Relaxed crystal structures

Ni3GeS (Pmc21), relaxed in r2SCAN+rVV10:
{"group": "Pmc2_1", "cell": {"a": 3.621, "b": 6.467, "c": 5.693}, "sites": [["Ni", "2a", 0, 0.0815, 0], ["Ni", "2a", 0, 0.316, 0.4155], ["Ni", "2b", 0.5, 0.2013, 0.6899], ["Ge", "2b", 0.5, 0.1476, 0.2668], ["S", "2a", 0, 0.3692, 0.7901]]}

Ni3GeS (Pmc21), relaxed in PBEsol:
{"group": "Pmc2_1", "cell": {"a": 3.655, "b": 6.453, "c": 5.609}, "sites": [["Ni", "2a", 0, 0.0813, 0], ["Ni", "2a", 0, 0.3144, 0.414], ["Ni", "2b", 0.5, 0.2056, 0.6944], ["Ge", "2b", 0.5, 0.1473, 0.2649], ["S", "2a", 0, 0.3704, 0.7911]]}

ThGeS (I4/mmm), relaxed in r2SCAN+rVV10:
{"group": "I4/mmm", "cell": {"a": 3.953, "c": 17.099}, "sites": [["Th", "4e", 0, 0, 0.1394], ["Ge", "4c", 0, 0.5, 0], ["S", "4e", 0, 0, 0.3122]]}

Sc3GeS2 (Immm), relaxed in r2SCAN+rVV10:
{"group": "Immm", "cell": {"a": 3.748, "b": 5.301, "c": 11.27}, "sites": [["Sc", "2a", 0, 0, 0], ["Sc", "4i", 0, 0, 0.3333], ["Ge", "2d", 0.5, 0, 0.5], ["S", "4j", 0.5, 0, 0.1668]]}

Ni3GeS (Pnma), relaxed in r2SCAN+rVV10:
{"group": "Pnma", "cell": {"a": 6.284, "b": 5.106, "c": 7.986}, "sites": [["Ni", "8d", 0.1967, 0.0004, 0.1726], ["Ni", "4c", 0.8568, 0.25, 0.0914], ["S", "4c", 0.5086, 0.25, 0.1471], ["Ge", "4c", 0.1236, 0.25, 0.8829]]}

Sc3GeS2 (Immm), relaxed in PBEsol:
{"group": "Immm", "cell": {"a": 3.709, "b": 5.255, "c": 11.16}, "sites": [["Sc", "2a", 0, 0, 0], ["Sc", "4i", 0, 0, 0.3307], ["Ge", "2d", 0.5, 0, 0.5], ["S", "4j", 0.5, 0, 0.166]]}
